Relaxed structures from a DFT study of interstitial H in amorphous In-Ga-Zn oxide (In:Ga:Zn = 3:2:1)

They can include metastable forms and reference structures, such as a clean host or a free molecule. Learned potentials proposed many of the starting structures, and made any amorphous part.

A periodic cell (Ga24HIn36O102Zn12, charge +1), relaxed in HSE06:
175
Lattice="13.0706 0 0 0 13.0706 0 0 0 13.0706" pbc="T T T"
In 2.177 12.689 0.018
Ga 10.939 2.075 0.158
O 7.009 12.283 0.152
O 12.083 9.218 0.272
O 10.412 12.073 0.329
Ga 5.469 11.264 0.381
Zn 8.135 2.495 0.692
O 8.769 9.239 0.703
In 12.275 11.293 0.784
O 6.237 1.777 0.889
O 0.62 3.065 0.9
O 10.277 3.67 0.867
O 3.228 1.339 1
O 4.483 4.035 1.089
Ga 7.839 5.848 1.074
Zn 4.569 5.982 1.147
Zn 0.613 8.268 1.104
O 3.851 11.762 1.13
In 10.486 8.046 1.249
O 5.889 9.742 1.347
O 6.446 6.902 1.477
O 7.648 4.128 1.592
Ga 0.015 5.321 1.571
O 0.925 12.218 1.597
O 11.455 1.186 1.664
In 2.57 3.424 1.663
O 9.624 6.073 1.668
Ga 7.137 0.089 1.831
In 3.802 9.473 2.064
O 1.751 5.355 2.2
O 12.351 7.067 2.151
O 8.504 1.266 2.273
O 1.698 9.318 2.291
Ga 4.105 0.387 2.367
In 7.756 9.732 2.449
O 8.27 11.679 2.413
In 10.045 12.785 2.391
In 5.98 3.36 2.484
O 4.069 7.367 2.513
Ga 10.232 4.467 2.606
In 12.81 2.292 2.738
O 12.127 4.338 2.84
O 11.51 11.239 2.788
O 5.716 12.663 2.918
O 4.642 1.994 3.304
O 9.876 8.625 3.262
Ga 1.249 12.378 3.384
O 1.639 2.898 3.547
Zn 2.555 6.606 3.467
O 5.05 4.956 3.555
O 2.914 0.014 3.747
In 5.939 6.905 3.679
O 7.253 8.51 3.935
Ga 11.052 9.892 3.937
O 0.04 0.624 4.009
Ga 12.139 7.026 4.032
O 4.278 10.079 3.985
O 9.892 3.534 4.135
Ga 1.164 9.445 4.065
Zn 8.837 1.911 4.161
O 7.778 5.92 4.166
O 12.498 8.819 4.31
O 9.815 0.175 4.538
Ga 8.954 7.303 4.506
O 7.024 2.755 4.565
Zn 0.944 4.407 4.591
O 10.596 6.27 4.648
O 1.056 11.13 4.683
Zn 2.4 1.591 4.787
In 5.426 11.589 4.776
Ga 5.503 1.789 4.921
O 0.423 6.219 4.884
O 2.214 8.154 4.856
Ga 4.347 4.533 5.162
In 11.792 12.689 5.231
O 2.754 5.42 5.256
O 10.753 10.814 5.449
O 7.341 10.933 5.367
O 3.955 2.72 5.643
Zn 7.481 4.57 5.567
Zn 3.881 8.907 5.64
O 5.374 7.55 5.705
O 12.705 3.575 5.797
O 5.729 0.302 5.912
In 10.783 4.503 5.919
O 8.687 8.083 6.135
In 6.814 9.032 6.096
In 9.026 11.716 6.136
Ga 1.756 6.812 6.171
O 5.666 4.825 6.381
O 1.604 1.205 6.55
O 11.459 1.26 6.623
O 4.908 10.371 6.56
Ga 0.014 2.114 6.811
O 8.927 4.528 6.842
O 12.644 11.923 6.97
O 3.21 7.653 7.283
O 8.758 0.34 7.364
In 1.515 12.173 7.43
In 4.796 6.303 7.539
In 3.695 2.789 7.672
O 0.831 6.744 7.727
O 11.261 8.288 7.711
In 6.75 0.627 7.776
In 12.018 10.156 7.79
O 9.776 10.661 7.937
Ga 10.367 1.024 8.028
O 5.646 2.318 8.146
O 11.294 4.982 8.101
In 9.243 8.554 8.061
O 7.19 9.118 8.208
Ga 4.757 11.073 8.23
O 1.147 9.986 8.299
O 3.394 12.33 8.271
O 3.61 4.719 8.363
Zn 12.105 6.722 8.375
O 0.052 2.303 8.682
In 9.213 4.997 8.88
In 1.943 8.005 8.927
O 6.127 12.11 8.873
H 1.009 2.356 8.975
O 10.038 2.485 9.088
O 2.615 2.331 9.321
O 5.556 6.869 9.358
O 0.98 12.678 9.431
O 9.008 7.078 9.549
O 4.618 9.681 9.488
O 10.822 0.028 9.631
Ga 6.149 8.597 9.586
Ga 6.341 3.014 9.708
In 11.841 3.616 9.72
O 7.363 4.51 9.68
Zn 9.836 11.224 9.771
O 7.262 1.43 10.01
O 11.959 10.406 9.971
In 2.919 0.412 10.106
O 12.68 7.442 10.239
In 2.99 4.308 10.313
In 0.988 10.713 10.341
O 2.465 6.38 10.515
In 9.236 1.165 10.593
O 0.601 4.111 10.744
O 10.345 4.614 10.669
O 2.292 9.017 10.741
In 12.631 0.278 10.778
O 8.489 12.197 10.898
In 6.383 12.69 10.907
O 5.183 3.773 10.973
In 6.234 5.741 11.01
O 9.494 9.582 11.036
O 4.663 0.818 11.249
In 11.5 8.827 11.244
Ga 3.871 10.133 11.198
Ga 8.702 7.773 11.274
O 6.882 8.252 11.29
O 2.776 11.632 11.294
In 0.523 6.097 11.477
O 1.461 1.065 11.689
O 12.047 2.095 11.72
O 5.492 10.938 11.659
Ga 3.062 7.513 11.963
Ga 0.929 2.804 12.139
O 0.155 11.77 12.061
O 2.713 3.492 12.228
O 8.019 5.965 12.27
O 4.71 6.555 12.32
O 10.285 7.367 12.268
O 9.299 1.698 12.502
In 10.283 5.266 12.55
In 4.6 2.408 12.634
In 8.824 11.025 12.644
O 3.914 9.027 12.777
O 12.348 5.43 12.982
O 1.568 7.152 12.969
Zn 5.877 8.227 13.035

A periodic cell (Ga24HIn36O102Zn12, charge +1), relaxed in r2SCAN:
175
Lattice="13.0706 0 0 0 13.0706 0 0 0 13.0706" pbc="T T T"
O 12.409 5.523 0.01
Zn 5.947 8.239 0.025
Ga 10.956 2.115 0.054
O 12.127 9.179 0.341
Ga 5.512 11.266 0.443
O 10.397 11.938 0.355
O 7.14 12.145 0.408
Zn 8.106 2.494 0.522
O 8.787 9.274 0.796
In 12.341 11.279 0.809
O 6.231 1.755 0.86
O 0.701 3.147 0.938
O 10.332 3.684 0.86
O 3.181 1.331 0.956
O 4.506 4.073 1.035
Ga 7.871 5.842 1.044
Zn 4.575 6.006 1.161
Zn 0.631 8.211 1.186
O 3.885 11.783 1.175
In 10.515 8.078 1.353
O 5.906 9.741 1.433
O 11.54 1.161 1.506
O 7.683 4.102 1.515
O 6.498 6.899 1.515
Ga 0.09 5.281 1.654
O 9.639 6.102 1.693
O 0.97 12.229 1.69
In 2.659 3.392 1.79
Ga 7.087 0.19 1.884
In 3.75 9.475 2.037
O 8.546 1.294 2.114
Ga 4.04 0.404 2.341
O 1.806 5.341 2.321
O 12.394 7.069 2.299
In 10.113 12.822 2.251
In 5.981 3.404 2.419
O 1.636 9.342 2.361
O 4.092 7.386 2.513
In 7.761 9.815 2.511
Ga 10.304 4.521 2.561
In 12.835 2.225 2.704
O 11.534 11.243 2.838
O 12.166 4.301 2.903
O 8.298 11.784 2.918
O 5.693 12.839 3.036
O 4.47 2.127 3.16
O 9.896 8.667 3.358
O 5.032 4.988 3.53
Zn 2.617 6.62 3.507
Ga 1.247 12.347 3.488
O 1.599 2.855 3.6
In 5.97 6.918 3.707
O 2.948 0.007 3.825
Zn 8.804 2.123 3.899
O 7.289 8.539 3.994
O 4.124 10.005 4.002
O 0.003 0.574 4.063
O 9.861 3.675 4.091
Ga 10.993 9.999 4.076
Ga 12.151 7.112 4.176
Ga 1.169 9.454 4.158
O 9.971 0.536 4.273
O 7.789 5.899 4.261
O 6.927 2.691 4.393
O 12.456 8.927 4.521
Ga 8.939 7.333 4.553
Zn 0.956 4.372 4.664
O 10.583 6.325 4.729
Ga 5.347 1.755 4.755
O 1.247 11.122 4.845
In 5.06 11.611 4.815
Zn 2.239 1.554 4.888
O 2.135 8.057 4.886
O 0.266 6.13 5.117
In 8.587 12.245 5.067
Ga 4.355 4.538 5.152
O 2.741 5.409 5.261
O 10.327 11.074 5.416
In 11.666 12.822 5.399
Zn 7.534 4.408 5.498
O 7.024 11.077 5.463
O 3.878 2.74 5.577
O 5.402 7.547 5.73
Zn 3.824 8.802 5.675
O 5.402 0.334 5.861
In 10.953 4.533 5.854
O 12.821 3.538 5.981
In 6.803 9.111 6.148
O 8.651 8.075 6.2
O 5.739 4.782 6.329
Ga 1.725 6.726 6.257
O 1.462 1.117 6.607
O 11.254 1.417 6.628
O 4.787 10.27 6.589
O 9.048 3.791 6.707
O 8.454 0.653 6.753
O 12.587 11.779 6.947
Ga 12.976 2.058 7.084
Ga 9.623 2.027 7.253
O 3.227 7.594 7.286
H 9.839 10.972 7.288
In 1.513 12.094 7.34
In 4.887 6.285 7.527
In 6.59 0.549 7.629
In 3.705 2.795 7.62
O 11.291 8.176 7.68
O 0.872 6.664 7.862
In 12.212 9.972 7.886
O 11.182 4.992 8.036
O 5.674 2.339 8.053
In 9.27 8.455 8.118
O 9.983 10.525 8.137
Ga 4.702 11.01 8.24
O 3.418 12.325 8.19
O 3.641 4.75 8.309
O 7.244 9.146 8.262
O 1.256 9.915 8.319
Zn 12.131 6.644 8.447
O 6.119 12.034 8.803
O 12.907 2.043 8.902
O 9.826 2.561 9.012
In 9.252 4.834 8.967
In 2.05 7.956 8.995
O 2.826 2.331 9.347
O 5.596 6.89 9.374
O 1.072 12.569 9.382
O 4.638 9.659 9.547
Ga 6.354 2.959 9.647
O 7.329 4.507 9.554
O 9.018 6.978 9.583
Ga 6.2 8.614 9.636
In 11.916 3.566 9.744
O 7.273 1.367 9.896
In 2.962 0.403 10.04
O 12.078 10.275 10.032
Zn 10.125 11.229 9.96
O 10.897 12.969 10.07
In 2.972 4.289 10.248
O 12.685 7.36 10.285
In 9.275 1.072 10.441
In 1.048 10.723 10.426
In 12.769 0.505 10.556
O 2.556 6.402 10.553
O 0.695 4.171 10.717
O 10.473 4.629 10.687
O 2.344 9.014 10.821
In 6.384 12.665 10.81
O 8.419 12.121 10.886
O 5.253 3.745 10.956
In 6.234 5.699 10.997
O 9.565 9.524 11.017
O 4.711 0.79 11.236
Ga 8.723 7.714 11.29
O 6.939 8.311 11.344
In 11.563 8.748 11.336
Ga 3.93 10.147 11.258
O 2.868 11.653 11.299
In 0.616 6.089 11.544
O 1.518 1.112 11.636
O 12.153 2.262 11.731
O 5.574 10.938 11.722
Ga 3.125 7.534 12.01
O 0.271 11.808 12.13
Ga 0.988 2.848 12.155
O 2.758 3.538 12.207
O 8.039 5.943 12.235
O 9.325 1.786 12.35
O 4.786 6.608 12.348
O 10.273 7.369 12.352
In 4.572 2.408 12.582
In 10.374 5.281 12.571
In 8.808 10.941 12.568
O 3.952 9.063 12.859
O 1.658 7.146 13.056
In 2.128 12.693 13.066

A periodic cell (Ga24HIn36O102Zn12, charge +1), relaxed in r2SCAN:
175
Lattice="13.0706 0 0 0 13.0706 0 0 0 13.0706" pbc="T T T"
O 6.997 12.266 0.136
Ga 10.949 2.023 0.156
O 12.07 9.227 0.246
Ga 5.433 11.278 0.349
O 10.344 12.061 0.346
Zn 8.173 2.518 0.721
O 8.744 9.193 0.73
In 12.24 11.325 0.719
O 6.275 1.783 0.891
O 0.587 3.102 0.908
O 10.283 3.622 0.892
O 3.218 1.34 1.008
O 4.543 4.051 1.097
Zn 0.581 8.273 1.092
O 3.802 11.75 1.104
Ga 7.834 5.869 1.154
Zn 4.542 5.995 1.215
In 10.485 8.043 1.259
O 5.831 9.744 1.31
Ga 0.041 5.261 1.538
In 2.592 3.431 1.62
O 6.459 6.958 1.553
O 0.895 12.199 1.587
O 11.47 1.138 1.672
O 7.723 4.138 1.696
O 9.644 6.066 1.706
Ga 7.136 0.091 1.804
In 3.732 9.461 1.94
O 1.799 5.369 2.098
O 12.333 7.063 2.119
O 8.507 1.257 2.29
O 1.65 9.286 2.326
Ga 4.084 0.374 2.372
In 10.021 12.743 2.407
In 6.002 3.359 2.502
O 4 7.4 2.547
In 7.717 9.676 2.469
O 8.224 11.654 2.453
Ga 10.236 4.427 2.609
In 12.812 2.303 2.734
O 11.494 11.182 2.777
O 12.132 4.356 2.866
O 5.704 12.612 2.869
O 4.675 1.957 3.297
O 9.759 8.616 3.349
Ga 1.187 12.382 3.368
O 1.656 2.91 3.54
Zn 2.472 6.596 3.471
O 5.103 4.999 3.578
O 2.867 0.012 3.74
In 5.885 7.004 3.739
O 4.006 10.41 3.899
O 0.055 0.648 4.034
Ga 12.214 6.979 3.989
O 6.56 8.985 3.961
Ga 11.013 9.886 3.978
Ga 1.137 9.417 4.112
H 3.265 11.021 4.062
Zn 8.825 1.898 4.181
O 9.908 3.515 4.16
O 7.789 6.11 4.191
O 12.467 8.791 4.335
O 9.795 0.17 4.546
O 7.039 2.788 4.563
Ga 9.17 7.208 4.645
Zn 1.05 4.36 4.696
O 10.741 6.215 4.748
O 0.641 6.252 4.657
O 1.158 11.128 4.706
In 5.652 11.55 4.72
Zn 2.375 1.599 4.797
Ga 5.519 1.792 4.936
O 2.268 8.24 4.966
Ga 4.414 4.535 5.194
O 2.816 5.411 5.303
In 11.76 12.804 5.274
Zn 7.505 4.611 5.532
O 10.833 10.827 5.508
O 7.436 10.955 5.538
O 3.971 2.721 5.61
O 5.335 7.51 5.825
O 5.806 0.283 5.876
Zn 3.836 8.849 5.937
O 12.873 3.643 5.983
In 10.852 4.365 5.982
O 8.716 8.168 6.105
In 6.805 9.02 6.136
Ga 1.807 6.798 6.182
In 9.106 11.764 6.255
O 5.746 4.813 6.4
O 11.413 1.457 6.527
O 4.915 10.364 6.487
O 1.685 1.306 6.641
O 8.946 4.592 6.793
Ga 0.048 2.131 7.031
O 12.628 12.061 7.016
O 8.833 0.422 7.407
O 3.181 7.602 7.395
In 1.555 12.119 7.391
In 3.569 2.675 7.636
In 4.794 6.224 7.609
O 0.753 6.716 7.639
O 11.241 8.283 7.685
In 11.996 10.186 7.716
In 6.799 0.656 7.767
O 9.789 10.655 7.985
Ga 10.47 1.176 8.064
O 5.601 2.307 8.088
O 11.294 4.938 8.108
In 9.233 8.554 8.108
O 7.174 9.08 8.237
O 1.099 9.982 8.232
Ga 4.809 11.073 8.188
O 3.454 12.33 8.2
O 3.559 4.656 8.309
Zn 12.04 6.693 8.323
O 12.698 1.991 8.823
O 6.188 12.083 8.83
In 9.198 4.914 8.886
In 1.798 7.962 8.957
O 9.872 2.58 9.107
O 2.765 2.304 9.43
O 5.502 6.847 9.435
O 4.61 9.678 9.442
O 1.067 12.625 9.386
O 10.789 0.071 9.622
O 8.994 7.043 9.562
Ga 6.121 8.571 9.616
Ga 6.27 3.012 9.657
O 7.319 4.502 9.672
In 11.845 3.602 9.762
Zn 9.91 11.267 9.804
O 11.92 10.398 9.938
O 7.197 1.427 10
In 2.962 0.38 10.095
O 12.729 7.454 10.166
In 2.97 4.265 10.298
In 0.938 10.731 10.349
O 2.467 6.369 10.511
In 12.701 0.469 10.553
In 9.181 1.174 10.58
O 0.646 4.114 10.713
O 10.382 4.688 10.674
O 2.253 9.03 10.719
O 8.488 12.182 10.886
In 6.384 12.658 10.884
O 5.156 3.762 10.977
O 9.472 9.559 11.033
In 6.223 5.709 11.066
In 11.493 8.802 11.214
Ga 3.843 10.12 11.154
O 4.668 0.742 11.329
Ga 8.697 7.746 11.284
O 6.875 8.229 11.318
O 2.768 11.621 11.29
In 0.503 6.085 11.464
O 5.487 10.887 11.631
O 1.479 1.104 11.66
O 12.057 2.159 11.742
Ga 3.05 7.488 11.956
O 0.114 11.875 12.006
Ga 0.923 2.823 12.139
O 2.705 3.526 12.3
O 8.009 5.938 12.336
O 10.289 7.351 12.27
O 4.706 6.561 12.386
O 9.29 1.685 12.51
In 4.614 2.398 12.633
In 10.253 5.239 12.583
In 8.784 10.986 12.629
O 3.859 9.023 12.76
O 1.531 7.179 12.947
O 12.331 5.415 12.972
Zn 5.869 8.224 13.044
In 2.128 12.708 13.055

A periodic cell (Ga24HIn36O102Zn12, charge +1), relaxed in HSE06:
175
Lattice="13.0706 0 0 0 13.0706 0 0 0 13.0706" pbc="T T T"
Ga 10.941 2.044 0.153
O 12.06 9.227 0.248
O 7.004 12.25 0.169
Ga 5.43 11.282 0.357
O 10.337 12.063 0.353
Zn 8.136 2.491 0.706
O 8.75 9.219 0.743
In 12.233 11.33 0.698
O 6.243 1.777 0.893
O 0.608 3.08 0.905
O 10.28 3.646 0.876
O 3.214 1.353 1.005
O 4.506 4.051 1.106
Ga 7.834 5.859 1.12
Zn 0.571 8.265 1.075
O 3.815 11.778 1.107
Zn 4.557 5.997 1.199
In 10.47 8.043 1.259
O 5.824 9.748 1.317
O 6.46 6.941 1.537
In 2.578 3.425 1.641
O 7.68 4.132 1.644
Ga 0.032 5.273 1.553
O 0.901 12.181 1.556
O 11.45 1.161 1.669
O 9.632 6.063 1.698
Ga 7.136 0.072 1.833
In 3.746 9.44 1.946
O 1.784 5.359 2.117
O 12.321 7.06 2.128
O 8.498 1.252 2.279
O 1.678 9.239 2.307
Ga 4.088 0.394 2.368
In 10.025 12.748 2.408
In 5.984 3.367 2.487
In 7.71 9.7 2.46
O 8.231 11.66 2.493
Ga 10.242 4.429 2.596
O 4.021 7.392 2.554
In 12.819 2.282 2.717
O 11.49 11.177 2.741
O 12.131 4.332 2.854
O 5.701 12.645 2.909
O 4.663 1.986 3.301
O 9.78 8.605 3.332
Ga 1.207 12.375 3.337
Zn 2.489 6.58 3.478
O 1.627 2.907 3.555
O 5.109 5 3.583
O 2.859 0.051 3.716
In 5.905 6.994 3.73
Ga 11.015 9.892 3.946
O 4.027 10.402 3.893
O 0.028 0.603 3.989
Ga 12.204 6.997 3.999
O 6.634 8.936 3.955
Ga 1.148 9.391 4.08
H 3.23 10.92 4.107
Zn 8.831 1.917 4.16
O 9.889 3.553 4.158
O 7.789 6.108 4.211
O 12.473 8.807 4.316
O 9.808 0.193 4.532
O 7.03 2.792 4.561
Ga 9.159 7.225 4.632
O 1.268 11.095 4.632
Zn 0.987 4.355 4.7
O 0.606 6.248 4.691
Zn 2.351 1.592 4.817
O 10.734 6.24 4.761
In 5.604 11.592 4.757
Ga 5.511 1.809 4.927
O 2.266 8.216 4.956
Ga 4.394 4.543 5.182
O 2.794 5.405 5.298
In 11.759 12.787 5.265
O 10.786 10.848 5.449
Zn 7.492 4.609 5.548
O 3.962 2.727 5.632
O 7.387 10.986 5.561
O 5.352 7.526 5.821
O 5.77 0.315 5.896
Zn 3.839 8.837 5.929
O 12.808 3.613 5.986
In 10.828 4.408 5.985
O 8.716 8.193 6.089
In 6.807 9.036 6.122
Ga 1.799 6.794 6.184
In 9.095 11.745 6.234
O 5.71 4.822 6.4
O 4.886 10.378 6.494
O 1.606 1.239 6.611
O 11.423 1.361 6.576
O 8.94 4.6 6.815
O 12.676 11.935 6.927
Ga 0.021 2.114 7.045
O 8.812 0.388 7.399
O 3.187 7.598 7.391
In 1.546 12.17 7.405
In 4.813 6.255 7.608
In 3.706 2.757 7.664
O 0.772 6.728 7.661
O 11.248 8.279 7.681
In 6.797 0.645 7.767
In 12.028 10.153 7.762
O 9.808 10.648 7.969
Ga 10.428 1.144 8.075
O 5.698 2.343 8.099
O 11.286 4.948 8.12
In 9.243 8.556 8.078
O 7.187 9.083 8.219
Ga 4.789 11.077 8.196
O 3.431 12.322 8.225
Zn 12.057 6.699 8.347
O 1.112 9.961 8.288
O 3.601 4.698 8.352
O 12.721 2.008 8.846
O 6.159 12.103 8.834
In 9.207 4.934 8.898
In 1.823 7.968 8.961
O 9.869 2.551 9.117
O 2.81 2.31 9.384
O 5.551 6.859 9.419
O 1.048 12.631 9.391
O 9.016 7.064 9.55
O 4.629 9.689 9.457
O 10.784 0.057 9.633
Ga 6.144 8.589 9.61
Ga 6.327 3.01 9.701
O 7.349 4.51 9.698
In 11.839 3.599 9.757
Zn 9.899 11.247 9.799
O 7.21 1.413 10.035
O 11.933 10.374 9.952
In 2.949 0.396 10.092
O 12.712 7.438 10.202
In 2.961 4.262 10.301
In 0.945 10.736 10.353
O 2.466 6.366 10.513
In 12.693 0.47 10.561
In 9.187 1.15 10.595
O 0.637 4.115 10.722
O 10.383 4.67 10.679
O 2.271 9.025 10.727
O 8.471 12.172 10.894
In 6.371 12.661 10.884
O 5.185 3.759 10.991
In 6.219 5.71 11.055
O 9.489 9.564 11.052
In 11.493 8.796 11.228
Ga 3.844 10.13 11.163
O 4.66 0.752 11.316
Ga 8.699 7.751 11.272
O 6.892 8.269 11.31
O 2.758 11.625 11.29
In 0.516 6.079 11.471
O 5.476 10.913 11.642
O 1.486 1.098 11.652
O 12.065 2.147 11.752
Ga 3.049 7.5 11.95
O 0.096 11.879 11.988
Ga 0.927 2.815 12.136
O 2.712 3.513 12.27
O 8.002 5.959 12.31
O 10.278 7.354 12.28
O 4.712 6.572 12.366
O 9.293 1.706 12.5
In 4.6 2.397 12.632
In 10.274 5.25 12.573
In 8.79 10.99 12.629
O 3.868 9.028 12.765
O 1.54 7.171 12.942
O 12.343 5.42 12.98
Zn 5.875 8.227 13.034
In 2.14 12.716 13.052

A periodic cell (Ga24HIn36O102Zn12, charge +1), relaxed in r2SCAN:
175
Lattice="13.0706 0 0 0 13.0706 0 0 0 13.0706" pbc="T T T"
In 2.136 12.723 0.006
O 7.006 12.295 0.119
Ga 10.98 2.065 0.161
O 12.099 9.248 0.256
O 10.395 12.069 0.342
Ga 5.468 11.268 0.379
Zn 8.193 2.522 0.698
O 8.759 9.211 0.696
In 12.283 11.338 0.762
O 6.283 1.786 0.857
O 0.632 3.072 0.913
O 10.303 3.648 0.904
O 3.231 1.34 0.99
O 4.529 4.041 1.077
Ga 7.859 5.862 1.098
Zn 0.617 8.3 1.115
O 3.838 11.76 1.125
Zn 4.552 5.984 1.152
In 10.508 8.062 1.251
O 5.9 9.745 1.347
O 6.449 6.907 1.477
O 7.705 4.136 1.623
Ga 0.045 5.327 1.581
O 0.932 12.234 1.627
O 11.498 1.155 1.665
In 2.601 3.434 1.666
O 9.652 6.082 1.677
Ga 7.143 0.114 1.799
In 3.792 9.482 2.049
O 1.794 5.375 2.175
O 12.375 7.086 2.156
O 8.517 1.281 2.278
O 1.677 9.362 2.307
Ga 4.104 0.369 2.354
O 8.268 11.689 2.381
In 10.049 12.784 2.391
In 6.018 3.363 2.479
O 4.059 7.368 2.506
In 7.771 9.734 2.468
Ga 10.254 4.48 2.64
In 12.827 2.299 2.752
O 11.549 11.261 2.819
O 12.156 4.359 2.869
O 5.726 12.64 2.88
O 4.67 1.977 3.254
O 9.885 8.651 3.277
Ga 1.272 12.359 3.415
O 5.045 4.952 3.542
Zn 2.558 6.594 3.48
O 1.658 2.921 3.557
In 5.934 6.897 3.673
O 2.938 0.012 3.773
O 7.267 8.486 3.944
Ga 12.152 7.023 4.038
Ga 11.072 9.909 3.964
O 4.272 10.059 3.986
O 0.116 0.647 4.067
O 9.945 3.494 4.15
O 7.794 5.896 4.146
Ga 1.179 9.445 4.096
Zn 8.838 1.908 4.176
O 12.51 8.821 4.356
O 9.808 0.172 4.544
Ga 8.962 7.291 4.511
O 7.037 2.755 4.555
O 10.602 6.246 4.624
Zn 0.973 4.38 4.662
Zn 2.368 1.594 4.79
O 1.122 11.13 4.762
In 5.433 11.579 4.753
Ga 5.508 1.775 4.89
O 0.44 6.204 4.879
O 2.227 8.137 4.857
Ga 4.375 4.524 5.164
In 11.788 12.751 5.249
O 2.775 5.412 5.28
O 7.363 10.908 5.317
O 10.797 10.822 5.501
O 3.975 2.716 5.576
Zn 7.5 4.566 5.56
Zn 3.888 8.883 5.641
O 5.363 7.516 5.702
O 5.736 0.29 5.89
O 12.789 3.593 5.929
In 10.825 4.473 5.939
In 6.816 9.011 6.093
In 9.015 11.73 6.142
Ga 1.756 6.803 6.184
O 8.694 8.056 6.153
O 5.698 4.795 6.392
O 4.935 10.336 6.548
O 11.451 1.345 6.601
O 1.734 1.38 6.663
O 8.935 4.493 6.825
Ga 0.034 2.129 7
O 12.664 12.021 7.001
O 8.729 0.392 7.327
O 3.204 7.649 7.295
In 1.577 12.03 7.395
In 4.764 6.253 7.539
In 3.496 2.7 7.579
O 0.816 6.724 7.73
O 11.249 8.302 7.718
In 11.969 10.201 7.721
In 6.71 0.641 7.778
O 9.742 10.676 7.94
Ga 10.329 1.109 7.993
O 11.297 4.992 8.1
In 9.225 8.546 8.098
O 5.435 2.225 8.201
O 7.164 9.102 8.219
Ga 4.813 11.029 8.226
O 3.462 12.314 8.223
O 3.539 4.638 8.333
O 1.122 9.983 8.264
Zn 12.087 6.731 8.363
O 13.042 2.138 8.861
In 9.206 4.927 8.884
In 1.913 8.013 8.938
O 6.175 12.067 8.87
O 9.954 2.56 9.065
H 1.505 2.27 9.209
O 2.515 2.299 9.379
O 5.503 6.832 9.37
O 1.071 12.624 9.388
O 4.598 9.648 9.486
O 10.807 0.086 9.572
O 8.98 7.037 9.561
Ga 6.124 8.553 9.591
Ga 6.25 3.002 9.668
In 11.877 3.622 9.715
O 7.32 4.477 9.655
Zn 9.872 11.27 9.767
O 11.913 10.446 9.938
O 7.238 1.439 9.957
In 2.98 0.321 10.102
O 12.711 7.491 10.205
In 3.001 4.374 10.339
In 0.938 10.723 10.371
O 2.474 6.431 10.511
In 12.694 0.438 10.58
In 9.224 1.205 10.576
O 0.659 4.159 10.732
O 10.381 4.631 10.675
O 2.259 9.049 10.756
O 8.519 12.215 10.89
In 6.411 12.68 10.906
O 5.136 3.783 10.96
In 6.247 5.733 11.024
O 9.461 9.568 11.01
O 4.687 0.829 11.22
In 11.485 8.845 11.221
Ga 3.864 10.122 11.2
Ga 8.703 7.746 11.286
O 6.863 8.196 11.295
O 2.782 11.623 11.325
In 0.503 6.132 11.48
O 1.503 1.11 11.64
O 12.08 2.156 11.73
O 5.497 10.918 11.651
Ga 3.063 7.519 11.982
O 0.135 11.883 12.028
Ga 0.937 2.835 12.143
O 2.721 3.529 12.256
O 8.043 5.945 12.285
O 4.7 6.545 12.331
O 10.31 7.363 12.262
O 9.329 1.693 12.507
In 4.61 2.412 12.632
In 10.292 5.248 12.573
In 8.817 11.011 12.636
O 3.914 9.026 12.791
O 12.36 5.423 12.997
O 1.56 7.174 12.982
Zn 5.886 8.226 13.05
